Relaxed structures from a DFT study of Y on Si's site in SiO2 (P3221)

They can include metastable forms and reference structures, such as a clean host or a free molecule. Learned potentials proposed many of the starting structures, and made any amorphous part.

A periodic cell (O96Si47Y, net moment 1 μB), relaxed in HSE06:
144
Lattice="-12.2981 4.2602 0 -2.4596 -12.7805 0 7.3788 4.2602 10.8321" pbc="T T T"
Si -3.567 -6.313 0.022
Si -11.054 -1.574 0.033
Si -8.493 -6.309 0.056
O -11.871 -6.054 0.526
O -4.607 -10.306 0.616
O -6.982 -6.19 0.598
O -2.128 -6.005 0.666
O -4.655 -1.76 0.685
O -9.586 -1.456 0.698
O -7.088 2.485 0.673
O -12.072 2.559 0.657
O -2.124 -10.975 1.107
O -2.2 -2.542 1.111
O -7.17 -2.403 1.112
O -9.584 1.829 1.138
O -4.611 1.76 1.136
O -9.461 -6.915 1.24
O -4.532 -6.848 1.192
O -11.952 -2.364 1.163
Si -3.59 -10.754 1.782
Si -10.921 -6.566 1.797
Si -6.01 -6.64 1.784
Si -1.113 -6.465 1.829
Si -3.625 -2.267 1.811
Si -8.602 -2.125 1.788
Si -11.042 2.036 1.783
Si -6.057 1.983 1.806
O -6.531 -8.008 2.446
O -11.592 -7.875 2.425
O -9.157 -3.516 2.38
O -11.508 0.647 2.448
O -6.566 0.596 2.439
O -1.574 -7.873 2.468
O -4.161 -3.63 2.477
O -1.624 0.676 2.501
O -3.488 -9.6 2.897
O -5.99 -5.5 2.911
O -10.909 -5.375 2.879
O -3.489 -1.116 2.928
O -1.085 -5.362 3
O -8.479 -1.09 3.02
O 1.329 -1.118 2.96
O -5.975 3.073 2.994
Si -7.494 -8.557 3.612
Si -2.56 -8.486 3.594
Si -5.144 -4.306 3.564
Si -9.988 -4.228 3.557
Si -0.125 -4.231 3.622
Si -7.483 0.011 3.629
Si -2.589 0.017 3.622
Si -10.03 4.268 3.61
O -6.244 -3.241 4.083
O -8.432 -7.405 4.23
O -3.503 -7.349 4.228
O -10.926 -3.147 4.292
O -1.055 -3.089 4.254
O -3.561 1.13 4.273
O -8.345 1.183 4.309
O 1.35 1.151 4.268
O -9.018 -4.897 4.66
O -6.544 -0.679 4.74
O -9.073 3.653 4.749
O -1.69 -9.142 4.783
O -4.241 -4.899 4.764
O 0.828 -4.874 4.757
O -1.692 -0.612 4.803
O -4.093 3.642 4.785
Si -6.124 -2.142 5.261
Si -8.534 -6.263 5.365
Si -3.652 -6.251 5.404
Si 1.303 -6.26 5.425
Si -1.174 -2.001 5.437
Si -3.643 2.245 5.435
Si -8.526 2.307 5.445
Si 1.289 2.262 5.434
O -4.577 -2.163 5.664
O -7.097 -6.031 6.054
O -2.213 -5.963 6.069
O -9.552 -1.776 6.109
O 0.276 -1.741 6.083
O -2.188 2.406 6.113
O 2.735 2.5 6.086
O -7.125 2.643 6.16
O -4.651 -6.819 6.541
O 0.252 -6.733 6.549
O -7.068 -2.554 6.506
O -7.107 6.05 6.511
O -2.173 -2.56 6.564
O 2.738 -2.491 6.558
O -4.679 1.834 6.585
O 0.292 1.752 6.597
Si -3.725 -2.453 7.008
Si -6.098 -6.566 7.202
Si -1.194 -6.484 7.207
Si -8.49 -2.289 7.21
Si 1.291 -2.247 7.224
Si 3.77 2.018 7.228
Si -1.152 1.985 7.257
Si -6.091 2.129 7.287
O -4.158 -3.861 7.7
O -1.733 -7.872 7.821
O -9.006 -3.652 7.891
O 0.78 -3.625 7.877
O -1.742 0.548 7.873
O 3.274 0.645 7.908
O -6.57 0.711 7.879
O -4.163 4.843 7.862
O -4.048 -1.299 8.018
O -6.028 -5.493 8.405
O -1.083 -5.399 8.391
O 3.971 -5.445 8.379
O 1.389 -1.12 8.368
O -1.049 3.073 8.424
O 3.854 3.15 8.373
O -6.037 3.205 8.49
Si 2.297 -8.475 9.031
Si -5.036 -4.354 8.951
Si -0.165 -4.242 9.034
Si -7.427 -0.021 9.012
Si 2.335 -0.015 9.046
Si -0.127 4.255 9.02
Si -5.141 4.414 9.076
O -3.691 1.856 9.527
O -6.104 5.635 9.518
O 1.35 -7.303 9.596
O -5.948 -3.205 9.641
Y -3.529 -0.188 9.623
O -1.123 -3.125 9.671
O 1.399 1.104 9.721
O -1.079 5.35 9.71
O 3.924 -3.23 9.758
O -4.069 -4.906 10.117
O -6.341 -0.648 10.074
O 0.875 3.651 10.121
O 0.781 -4.845 10.2
O 3.26 -0.707 10.173
O 5.609 3.757 10.289
O -1.688 -0.653 10.443
O -4.33 4.111 10.454
Si 1.301 -6.238 10.809
Si -6.011 -2.079 10.776
Si 1.292 2.269 10.831
Si 6.158 2.337 10.818
Si -1.149 6.508 10.83

A periodic cell (O96Si47Y, charge +1, net moment 2 μB), relaxed in HSE06:
144
Lattice="-12.2981 4.2602 0 -2.4596 -12.7805 0 7.3788 4.2602 10.8321" pbc="T T T"
Si -1.171 -1.982 0.021
Si -8.467 -6.343 0.061
O -2.239 -5.964 0.499
O -6.977 -6.113 0.603
O -4.691 -1.761 0.635
O -7.1 2.553 0.639
O -4.714 -10.222 0.651
O -9.652 -1.864 0.745
O -12.039 2.546 0.706
O -11.7 -5.975 0.763
O -12.207 -2.728 0.858
O -2.255 -11.172 0.98
O -7.146 -2.526 1.113
O -2.22 -2.481 1.138
O -9.56 1.787 1.107
O -4.575 -6.739 1.213
O -4.678 1.761 1.166
O -9.335 -6.832 1.317
Si -3.678 -10.781 1.736
Si -1.267 -6.512 1.66
Si -6.044 -6.547 1.849
Si -3.674 -2.247 1.789
Si -10.984 2.032 1.811
Si -6.121 2.034 1.814
Si -10.826 -6.603 1.917
Si -8.556 -2.324 1.85
O -1.77 -7.844 2.375
O -11.453 0.625 2.429
O -1.739 0.626 2.394
O -6.676 0.662 2.441
O -11.392 -8.004 2.481
O -6.535 -7.919 2.531
O -9.031 -3.709 2.506
O -4.18 -3.617 2.466
O -1.015 -5.38 2.761
O -3.506 -9.707 2.921
O -3.6 -1.126 2.948
O -6.037 -5.387 2.973
O -8.464 -1.18 2.974
O 1.423 -1.149 2.998
O -6.022 3.147 2.975
O -10.774 -5.577 3.165
Si -0.128 -4.279 3.533
Si -2.612 -8.538 3.558
Si -5.082 -4.269 3.63
Si -7.557 -0.011 3.607
Si -2.64 0 3.575
Si -9.906 4.227 3.638
Si -7.532 -8.524 3.651
Si -9.937 -4.324 3.698
O -10.964 -3.201 4.226
O -1.071 -3.154 4.2
O 1.462 1.131 4.246
O -3.577 -7.456 4.26
O -8.438 -7.353 4.28
O -8.523 1.079 4.287
O -3.559 1.112 4.289
O -5.993 -3.152 4.354
O -1.597 -9.128 4.663
O 0.739 -4.958 4.702
O -4.115 -4.928 4.741
O -6.57 -0.615 4.733
O -1.657 -0.637 4.686
O -9.011 3.595 4.828
O -8.979 -4.827 4.895
O -4.222 3.58 4.851
Si -1.113 -2.002 5.327
Si -3.6 -6.308 5.389
Si 1.282 -6.318 5.361
Si -6.079 -1.969 5.44
Si 1.365 2.29 5.358
Si -8.501 -6.258 5.461
Si -8.564 2.186 5.457
Si -3.665 2.204 5.467
O -9.53 -1.826 5.927
O -2.125 -6.075 5.988
O 0.318 -1.745 6.001
O -7.035 -6.043 6.087
O -4.621 -1.694 6.099
O -7.112 2.303 6.143
O -2.214 2.47 6.111
O 2.795 2.524 6.052
O -2.118 -2.459 6.519
O 0.312 1.85 6.504
O -4.571 -6.764 6.597
O 0.326 -6.764 6.58
O 2.716 -2.531 6.613
O -4.639 1.651 6.649
O -7.051 6.001 6.606
O -7.074 -2.357 6.65
Si -6.028 -6.534 7.231
Si -1.146 -6.532 7.186
Si -8.588 -2.162 7.185
Si -3.556 -2.246 7.157
Si 1.266 -2.216 7.224
Si 3.785 2.024 7.222
Si -1.112 2.051 7.2
Si -6.083 1.937 7.312
O -4.063 -3.639 7.793
O -1.663 -7.901 7.859
O 3.265 -7.772 7.93
O 0.698 -3.568 7.877
O -1.531 0.624 7.869
O 3.241 0.668 7.9
O -4.082 4.884 7.904
O 3.603 -5.165 8.192
O -6.532 0.623 8.194
O -1.134 -5.383 8.318
O 1.318 -1.049 8.337
O 3.87 3.174 8.343
O -5.956 -5.389 8.378
O -3.463 -1.151 8.4
O -1.083 3.147 8.383
O -5.999 3.157 8.358
Si 2.321 -8.478 9.03
Si -4.982 -4.27 8.957
Si -0.212 -4.261 9.006
Si -2.396 -0.047 9.009
Si 2.226 0.097 9.014
Si -5.051 4.266 9.027
Si -0.162 4.313 9.022
Si 4.418 -4.115 9.083
O -5.799 -2.863 9.332
O 3.538 -2.828 9.483
O 1.271 1.271 9.572
O -1.092 5.492 9.612
O 1.336 -7.4 9.7
O -1.166 -3.158 9.694
O -3.492 0.989 9.67
O -5.951 5.387 9.727
Y -5.208 -0.697 10.127
O -4.1 3.557 10.134
O 0.715 -4.899 10.154
O -4.149 -4.803 10.203
O -1.586 -0.681 10.224
O 5.717 3.64 10.161
O 0.705 3.717 10.244
O 3.054 -0.458 10.29
O 5.059 -4.736 10.397
Si 1.232 -6.262 10.831
Si 3.625 -1.874 10.795
Si -3.636 2.191 10.798
Si 1.234 2.305 10.813
Si -1.163 6.568 10.816

A periodic cell (O96Si47Y, charge +1, net moment 2 μB), relaxed in HSE06:
144
Lattice="-12.2981 4.2602 0 -2.4596 -12.7805 0 7.3788 4.2602 10.8321" pbc="T T T"
Si -8.506 2.293 0.009
Si -8.593 -6.29 0.077
Si -10.99 -1.501 0.068
O -4.63 -10.277 0.618
O -11.936 -6.115 0.571
O -7.096 -6.068 0.633
O -12.058 2.562 0.646
O -2.187 -6.009 0.666
O -4.641 -1.774 0.659
O -9.556 -1.49 0.726
O -7.071 2.518 0.69
O -12.008 -2.475 0.894
O -2.183 -11.039 1.11
O -4.632 -6.827 1.122
O -2.185 -2.527 1.116
O -7.15 -2.43 1.111
O -4.612 1.752 1.147
O -9.569 1.859 1.138
O -9.508 -6.977 1.256
Si -1.121 -6.526 1.744
Si -3.639 -10.766 1.788
Si -10.952 -6.607 1.834
Si -6.086 -6.589 1.766
Si -3.624 -2.279 1.799
Si -8.549 -2.162 1.834
Si -11.029 2.049 1.779
Si -6.054 1.985 1.822
O -6.6 -7.967 2.413
O -1.55 -7.933 2.393
O -4.145 -3.66 2.438
O -9.153 -3.534 2.397
O -11.468 0.62 2.389
O -6.576 0.593 2.439
O -11.618 -7.902 2.482
O -1.682 0.665 2.491
O -3.491 -9.612 2.898
O -5.995 -5.485 2.927
O -10.922 -5.38 2.876
O -0.935 -5.449 2.909
O -3.528 -1.143 2.934
O -8.457 -1.105 3.037
O 1.31 -1.147 2.991
O -5.974 3.056 3.025
Si -7.501 -8.552 3.609
Si -2.538 -8.499 3.56
Si -5.118 -4.301 3.555
Si -0.071 -4.263 3.576
Si -9.998 -4.247 3.572
Si -7.471 0.015 3.647
Si -2.615 -0.017 3.624
Si -10.058 4.239 3.662
O -6.17 -3.199 4.09
O -3.442 -7.32 4.169
O -1.049 -3.153 4.192
O -8.44 -7.423 4.267
O -10.935 -3.153 4.289
O -3.566 1.097 4.301
O 1.318 1.12 4.313
O -8.344 1.179 4.324
O -9.025 -4.907 4.67
O 0.876 -4.871 4.727
O -4.057 3.642 4.749
O -1.664 -9.142 4.752
O -4.206 -4.887 4.752
O -6.536 -0.66 4.768
O -1.687 -0.669 4.767
O -9.095 3.631 4.8
Si -6.088 -2.118 5.286
Si -8.525 -6.263 5.382
Si -3.619 -6.25 5.371
Si 1.326 -6.256 5.419
Si -1.158 -2.061 5.382
Si -3.624 2.251 5.42
Si 1.3 2.273 5.438
Si -8.536 2.283 5.477
O -4.558 -2.074 5.744
O -7.078 -6.007 6.041
O 0.296 -1.802 6.02
O -2.19 -5.966 6.055
O -9.518 -1.787 6.08
O -2.169 2.42 6.099
O 2.761 2.514 6.059
O -7.138 2.61 6.215
O -4.633 -6.838 6.489
O -7.044 -2.572 6.508
O -2.143 -2.616 6.525
O -7.082 6.065 6.549
O 0.28 -6.684 6.563
O 2.743 -2.532 6.593
O 0.311 1.81 6.632
O -4.654 1.857 6.589
Si -3.665 -2.452 7.035
Si -6.067 -6.561 7.165
Si -1.174 -6.452 7.21
Si -8.473 -2.303 7.193
Si 1.279 -2.259 7.21
Si 3.774 2.039 7.224
Si -6.067 2.107 7.296
Si -1.139 2.059 7.265
O -4.156 -3.849 7.699
O -1.686 -7.846 7.838
O -4.171 4.85 7.817
O -9.007 -3.648 7.889
O 0.768 -3.613 7.903
O 3.265 0.664 7.887
O -6.46 0.685 7.954
O -1.754 0.676 7.989
O -3.876 -1.319 8.112
O 1.35 -1.086 8.311
O -5.978 -5.528 8.4
O -1.111 -5.361 8.392
O 3.993 -5.444 8.354
O -1.066 3.164 8.418
O 3.839 3.169 8.374
O -5.952 3.148 8.539
Si -5.024 -4.359 8.948
Si 2.287 -8.457 9.029
Si -7.419 -0.041 9.019
Si 2.309 -0.001 9.003
Si -0.1 4.306 9.029
Si -5.137 4.45 9.037
Si -0.195 -4.211 9.051
O -3.483 1.975 9.414
O -6.099 5.635 9.526
O 1.347 -7.279 9.594
O -5.977 -3.229 9.624
O 3.933 -3.244 9.747
O -1.142 -3.072 9.67
O 1.377 1.112 9.696
O -1.053 5.4 9.717
Y -3.791 -0.228 9.767
O -4.057 -4.862 10.134
O -6.339 -0.691 10.097
O 3.243 -0.713 10.112
O 0.861 3.657 10.14
O 0.733 -4.827 10.225
O 5.609 3.768 10.28
O -4.285 4.111 10.402
O -1.936 -0.673 10.513
Si 1.278 -6.221 10.813
Si -6.065 -2.152 10.798
Si 3.759 -2.053 10.823
Si 1.301 2.267 10.818
Si 6.161 2.358 10.821

A periodic cell (O96Si47Y, net moment 1 μB), relaxed in HSE06:
144
Lattice="-12.2981 4.2602 0 -2.4596 -12.7805 0 7.3788 4.2602 10.8321" pbc="T T T"
Si -8.469 -6.344 0.076
O -2.209 -5.985 0.508
O -4.71 -10.213 0.649
O -6.969 -6.095 0.597
O -9.572 -1.922 0.644
O -4.659 -1.744 0.634
O -7.109 2.539 0.625
O -12.033 2.53 0.677
O -2.199 -10.869 0.949
O -11.592 -5.797 0.891
O -12.102 -2.534 1.102
O -7.092 -2.538 1.132
O -2.201 -2.518 1.087
O -9.559 1.779 1.104
O -4.564 -6.756 1.182
O -4.676 1.786 1.167
O -9.299 -6.856 1.353
Si -3.644 -10.694 1.736
Si -1.258 -6.465 1.724
Si -6.023 -6.536 1.828
Si -8.532 -2.33 1.815
Si -3.628 -2.234 1.773
Si -10.989 2.021 1.79
Si -6.127 2.052 1.804
Si -10.772 -6.565 1.982
O -1.726 -7.821 2.433
O -11.489 0.625 2.424
O -1.619 0.675 2.383
O -11.419 -7.962 2.479
O -6.527 -7.9 2.521
O -9.015 -3.698 2.507
O -4.149 -3.572 2.496
O -6.656 0.679 2.451
O -1.166 -5.296 2.827
O -3.551 -9.636 2.941
O -5.992 -5.374 2.947
O -8.459 -1.165 2.926
O -3.495 -1.082 2.895
O 1.408 -1.141 2.964
O -6.032 3.181 2.953
O -10.664 -5.622 3.293
Si -0.18 -4.244 3.541
Si -2.56 0.052 3.542
Si -7.534 -8.5 3.635
Si -2.615 -8.502 3.582
Si -5.071 -4.246 3.633
Si -7.549 -0.014 3.595
Si -9.935 4.24 3.617
Si -9.878 -4.303 3.734
O -3.568 -7.39 4.239
O -1.059 -3.077 4.216
O 1.415 1.129 4.233
O -3.511 1.159 4.222
O -8.431 -7.324 4.268
O -10.927 -3.197 4.252
O -6.018 -3.149 4.337
O -8.525 1.069 4.278
O -1.668 -9.15 4.719
O 0.688 -4.96 4.689
O -6.558 -0.623 4.716
O -1.616 -0.565 4.693
O -4.127 -4.894 4.768
O -9.049 3.593 4.804
O -4.229 3.592 4.83
O -8.885 -4.766 4.92
Si -3.6 -6.277 5.399
Si 1.261 -6.298 5.365
Si -6.097 -1.983 5.447
Si -1.109 -1.938 5.353
Si -8.577 2.193 5.434
Si -3.674 2.21 5.435
Si 1.29 2.25 5.385
Si -8.481 -6.234 5.459
O -2.126 -6.054 6.001
O -9.576 -1.745 5.958
O 0.326 -1.695 6.029
O -7.017 -6.086 6.092
O -4.648 -1.772 6.135
O -7.122 2.359 6.097
O -2.249 2.474 6.132
O 2.717 2.481 6.085
O -2.12 -2.394 6.524
O 0.237 1.757 6.511
O -4.558 -6.822 6.57
O 0.306 -6.779 6.573
O 2.712 -2.532 6.597
O -7.142 -2.349 6.609
O -4.676 1.619 6.569
O -7.08 6.042 6.567
Si -6.004 -6.592 7.229
Si -1.157 -6.536 7.195
Si -3.572 -2.35 7.186
Si 1.274 -2.203 7.234
Si -8.624 -2.142 7.196
Si -1.176 2.004 7.233
Si 3.764 2.018 7.217
Si -6.106 1.918 7.259
O -3.934 -3.815 7.727
O -1.676 -7.907 7.86
O 3.206 -7.771 7.892
O 0.688 -3.554 7.873
O -1.679 0.62 7.922
O 3.282 0.648 7.914
O -4.067 4.803 7.853
O -6.614 0.599 8.068
O -1.113 -5.398 8.334
O 3.575 -5.189 8.255
O -5.994 3.109 8.336
O 3.836 3.17 8.336
O -5.915 -5.485 8.38
O 1.352 -1.052 8.362
O -1.073 3.116 8.393
O -3.511 -1.266 8.45
Si -4.999 -4.263 8.902
Si 2.309 -8.492 9.016
Si -0.206 -4.26 9.01
Si 2.264 0.092 9.035
Si -5.019 4.201 8.997
Si -0.166 4.291 9.027
Si 4.405 -4.067 9.052
Si -2.525 -0.103 9.066
O -5.845 -2.988 9.251
O 3.538 -2.757 9.427
O 1.309 1.273 9.574
O -1.103 5.452 9.623
O 1.341 -7.424 9.726
O -1.155 -3.174 9.721
O -5.908 5.342 9.691
O -3.633 0.881 9.761
O 0.745 -4.9 10.137
Y -5.39 -1.184 10.129
O -4.067 3.488 10.088
O 5.726 3.6 10.112
O -4.134 -4.822 10.158
O -1.607 -0.701 10.232
O 0.722 3.706 10.243
O 3.088 -0.437 10.325
O 5.025 -4.583 10.417
Si 1.24 -6.261 10.829
Si 3.661 -1.873 10.787
Si -3.641 2.139 10.829
Si 6.232 2.242 10.803
Si 1.265 2.304 10.817
Si -1.177 6.573 10.789

A periodic cell (O96Si47Y, charge -1), relaxed in HSE06:
144
Lattice="-12.2981 4.2602 0 -2.4596 -12.7805 0 7.3788 4.2602 10.8321" pbc="T T T"
Si -8.591 2.204 0.006
Si -8.475 -6.312 0.095
Si -11.122 -1.728 0.088
O -4.617 -10.306 0.626
O -6.948 -6.268 0.613
O -11.931 -6.143 0.594
O -2.098 -5.898 0.611
O -9.571 -1.677 0.576
O -7.131 2.441 0.643
O -4.669 -1.728 0.669
O -12.065 2.55 0.686
O -2.137 -11.066 1.106
O -7.137 -2.464 1.136
O -2.213 -2.488 1.133
O -4.634 1.769 1.134
O -9.454 -6.933 1.245
O -4.475 -6.823 1.168
O -9.614 1.758 1.175
O -11.946 -2.136 1.427
Si -3.577 -10.779 1.771
Si -5.952 -6.66 1.79
Si -10.928 -6.592 1.788
Si -8.602 -2.201 1.753
Si -3.649 -2.223 1.813
Si -11.061 2.022 1.834
Si -6.088 1.999 1.785
Si -1.185 -6.352 1.862
O -1.686 -7.789 2.371
O -6.453 -8.021 2.489
O -11.49 -7.939 2.465
O -4.167 -3.596 2.472
O 0.67 -3.582 2.51
O -9.117 -3.55 2.454
O -6.567 0.621 2.457
O -1.66 0.667 2.488
O -3.459 -9.628 2.895
O -5.946 -5.501 2.901
O -10.898 -5.413 2.897
O -8.516 -1.066 2.906
O -3.546 -1.081 2.944
O -6.013 3.139 2.922
O 1.369 -1.129 3
O -1.288 -5.286 3.069
Si -2.548 -8.474 3.544
Si -7.518 -8.533 3.588
Si -10.009 -4.257 3.584
Si -5.109 -4.311 3.569
Si -7.521 -0.009 3.592
Si -2.61 0.035 3.632
Si -9.961 4.248 3.633
Si -0.243 -4.22 3.68
O -6.194 -3.267 4.144
O -8.438 -7.348 4.173
O -3.502 -7.398 4.266
O -10.97 -3.176 4.293
O -8.392 1.137 4.306
O -3.545 1.166 4.302
O 1.434 1.156 4.266
O -1.143 -3.103 4.386
O -1.5 -9.07 4.611
O -9.055 -4.885 4.729
O -4.184 -4.911 4.746
O -6.59 -0.72 4.696
O 0.737 -4.917 4.757
O -1.695 -0.615 4.778
O -9.02 3.626 4.788
O -4.226 3.641 4.816
Si -6.134 -2.139 5.297
Si 1.421 2.357 5.343
Si -8.518 -6.262 5.364
Si -3.632 -6.268 5.412
Si 1.259 -6.287 5.419
Si -3.58 2.313 5.443
Si -1.215 -1.957 5.517
Si -8.49 2.26 5.458
O -4.615 -2.082 5.794
O -2.097 2.678 5.941
O -7.065 -6.032 6.016
O 2.881 2.548 5.992
O -2.194 -5.981 6.077
O -9.583 -1.769 6.063
O 0.268 -1.74 6.108
O -7.046 2.512 6.127
O -7.11 -2.54 6.514
O 0.412 2.019 6.526
O -7.034 6.001 6.545
O -4.639 -6.797 6.558
O 0.254 -6.762 6.587
O 2.754 -2.495 6.575
O -2.217 -2.44 6.684
O -4.535 1.837 6.665
Si -3.783 -2.465 7.136
Si -1.101 2.057 7.077
Si -6.1 -6.57 7.194
Si -1.195 -6.491 7.235
Si -8.535 -2.242 7.196
Si 1.303 -2.244 7.232
Si 3.816 2.018 7.195
Si -6.01 2.06 7.293
O -1.573 0.62 7.473
O -4.191 -3.943 7.688
O -4.179 4.835 7.826
O -1.745 -7.858 7.871
O 3.26 -7.862 7.89
O 0.79 -3.622 7.886
O -6.497 0.646 7.881
O 3.25 0.662 7.856
O 3.898 -5.356 8.319
O -4.113 -1.461 8.294
O -1.109 3.09 8.343
O -6.079 -5.515 8.413
O -1.086 -5.377 8.391
O 1.404 -1.121 8.377
O 3.88 3.137 8.356
O -6.025 3.18 8.457
Si 2.302 -8.479 9.028
Si -5.085 -4.373 8.965
Si -0.163 -4.228 9.04
Si -7.43 -0.012 9.013
Y -2.842 0.01 9.005
Si 2.333 0.015 9.021
Si -0.201 4.232 9.006
Si -5.108 4.363 9.064
O 1.339 -7.339 9.63
O -5.996 -3.22 9.625
O -6.068 5.557 9.584
O -1.112 -3.1 9.672
O 3.951 -3.128 9.677
O 1.401 1.135 9.69
O -1.158 5.323 9.704
O -4.034 1.513 9.767
O -4.145 -4.946 10.147
O 0.776 3.632 10.142
O 0.78 -4.857 10.196
O -6.535 -0.7 10.158
O 3.26 -0.641 10.168
O 5.649 3.729 10.247
O -4.21 3.989 10.358
O -1.583 -0.62 10.535
Si 1.297 -6.246 10.818
Si -6.018 -2.092 10.776
Si 3.842 -1.994 10.813
Si 1.273 2.267 10.826
Si 6.175 2.323 10.831
